Relaxed structures: Ibam SiSe2(110) on Fd-3m Ge(100)

2 cells of SiSe2(110) on 4 of Ge(100), with [001] along [001]; the film is strained by −0.4% and −3.3% in the plane and +0.7% along its normal. The learned potential PET-MAD placed the film on the substrate, for up to three pairs of terminations. DFT then relaxed up to 6 Å on each side of the interface, with the rest of the substrate held and the rest of the film rigid, and the same atoms of each slab alone.

The interface (64 Ge, 8 H, 32 Se and 16 Si atoms), relaxed in r2SCAN+rVV10:
120
Lattice="4.0008 4.0008 0 -8.0016 8.0016 0 0 0 56" pbc="T T F"
H -1.188 2.007 6.646
H 1.194 2.016 6.641
H -5.189 6.008 6.646
H -2.807 6.016 6.641
H -1.188 6.008 6.646
H 1.194 6.016 6.641
H -5.189 10.009 6.646
H -2.807 10.017 6.641
Ge 0.005 2.009 7.585
Ge -3.996 6.01 7.585
Ge 0.005 6.01 7.585
Ge -3.996 10.011 7.585
Ge 0.003 0.008 8.963
Ge -3.997 4.009 8.963
Ge 0.003 4.009 8.963
Ge -3.997 8.01 8.963
Ge -1.997 4.005 10.372
Ge 2.004 4.005 10.372
Ge -5.998 8.006 10.372
Ge -1.997 8.006 10.372
Ge -2 2.005 11.793
Ge 2.001 2.005 11.793
Ge -6 6.005 11.793
Ge -2 6.005 11.793
Ge 0 2 13.21
Ge -4.001 6.001 13.21
Ge 0 6.001 13.21
Ge -4.001 10.002 13.21
Ge 0 0 14.624
Ge -4.001 4.001 14.624
Ge 0 4.001 14.624
Ge -4.001 8.002 14.624
Ge -2 4.001 16.039
Ge 2 4.001 16.039
Ge -6.001 8.002 16.039
Ge -2 8.002 16.039
Ge -2 2 17.453
Ge 2 2 17.453
Ge -6.001 6.001 17.453
Ge -2 6.001 17.453
Ge 0 2 18.868
Ge -4.001 6.001 18.868
Ge 0 6.001 18.868
Ge -4.001 10.002 18.868
Ge 0 0 20.282
Ge -4.001 4.001 20.282
Ge 0 4.001 20.282
Ge -4.001 8.002 20.282
Ge -2 4.001 21.697
Ge 2 4.001 21.697
Ge -6.001 8.002 21.697
Ge -2 8.002 21.697
Ge -2 2 23.111
Ge 2 2 23.111
Ge -6.001 6.001 23.111
Ge -2 6.001 23.111
Ge 0.003 2.007 24.45
Ge -3.997 5.995 24.489
Ge -0.012 6.027 24.582
Ge -4 9.975 24.578
Ge 0.039 0.079 25.892
Ge -0.04 3.931 25.912
Ge -4.059 4.081 26.001
Ge -3.967 7.909 25.989
Ge 2.018 3.996 27.283
Ge -1.98 4.117 27.415
Ge -6.038 7.826 27.388
Ge -2.023 8.02 27.51
Ge 1.048 6.033 28.294
Ge -5.093 9.916 28.309
Ge -1.423 6.006 28.962
Ge -2.612 9.993 29.027
Se 1.292 2.606 30.439
Se -4.064 4.465 30.726
Se -3.715 8.029 31.726
Se 2.027 5.925 31.833
Si 2.255 3.7 32.213
Si 0.244 1.652 32.254
Si -3.525 5.87 32.423
Si -1.528 7.856 32.358
Se -3.518 11.43 32.543
Se -1.352 5.696 33.042
Se 1.077 2.879 33.973
Se -4.941 5.231 34.08
Se -2.262 2.471 35.626
Se -4.262 8.473 35.626
Se -1.713 5.909 36.908
Se -7.714 7.91 36.908
Si -1.498 3.701 37.377
Si 0.499 5.715 37.372
Si -5.503 7.715 37.372
Si -3.498 9.702 37.377
Se 0.714 3.508 37.842
Se -5.287 5.508 37.842
Se -2.734 2.939 39.123
Se -4.734 8.941 39.123
Se -0.024 0.234 40.758
Se -2.024 6.235 40.758
Se 0.525 3.671 42.04
Se -5.476 5.672 42.04
Si 0.74 1.463 42.509
Si 2.737 3.477 42.504
Si -3.265 5.478 42.504
Si -1.261 7.464 42.509
Se -3.049 3.271 42.974
Se -5.05 9.272 42.974
Se -0.496 0.702 44.255
Se -2.496 6.703 44.255
Se 0.132 4.082 45.864
Se -5.87 6.082 45.864
Se -3.321 3.535 47.218
Se -5.321 9.536 47.218
Si -1.098 3.311 47.609
Si 0.902 5.31 47.609
Si -5.099 7.31 47.609
Si -3.098 9.312 47.609
Se -0.877 1.091 48.023
Se -2.877 7.093 48.023
Se -0.324 4.536 49.352
Se -6.325 6.536 49.352

The strained slab of Ibam SiSe2(110) alone (32 Se and 16 Si atoms), relaxed in r2SCAN+rVV10:
48
Lattice="4.0008 4.0008 0 -8.0016 8.0016 0 0 0 32" pbc="T T F"
Se 1.565 2.675 6.592
Se -4.435 4.67 6.598
Se -1.881 2.119 7.91
Se -3.882 8.117 7.909
Si 0.341 1.902 8.336
Si 2.338 3.899 8.336
Si -3.666 5.897 8.34
Si -1.662 7.901 8.341
Se -1.44 5.675 8.74
Se -7.438 7.677 8.73
Se 1.109 3.131 10.087
Se -4.898 5.133 10.09
Se -2.258 2.511 11.686
Se -4.258 8.512 11.686
Se -1.709 5.949 12.968
Se -7.71 7.949 12.968
Si -1.494 3.741 13.437
Si 0.503 5.755 13.432
Si -5.499 7.755 13.432
Si -3.495 9.742 13.437
Se 0.718 3.548 13.902
Se -5.283 5.548 13.902
Se -2.73 2.979 15.183
Se -4.73 8.98 15.183
Se -0.02 0.273 16.818
Se -2.02 6.274 16.818
Se 0.529 3.711 18.1
Se -5.472 5.711 18.1
Si 0.744 1.503 18.569
Si 2.74 3.517 18.564
Si -3.261 5.517 18.564
Si -1.257 7.504 18.569
Se -3.046 3.31 19.035
Se -5.046 9.311 19.035
Se -0.492 0.741 20.315
Se -2.492 6.742 20.315
Se 0.136 4.121 21.924
Se -5.866 6.122 21.924
Se -3.317 3.575 23.278
Se -5.317 9.576 23.278
Si -1.094 3.351 23.669
Si 0.906 5.349 23.67
Si -5.095 7.35 23.67
Si -3.095 9.352 23.669
Se -0.873 1.131 24.083
Se -2.874 7.132 24.083
Se -0.32 4.575 25.413
Se -6.322 6.576 25.413
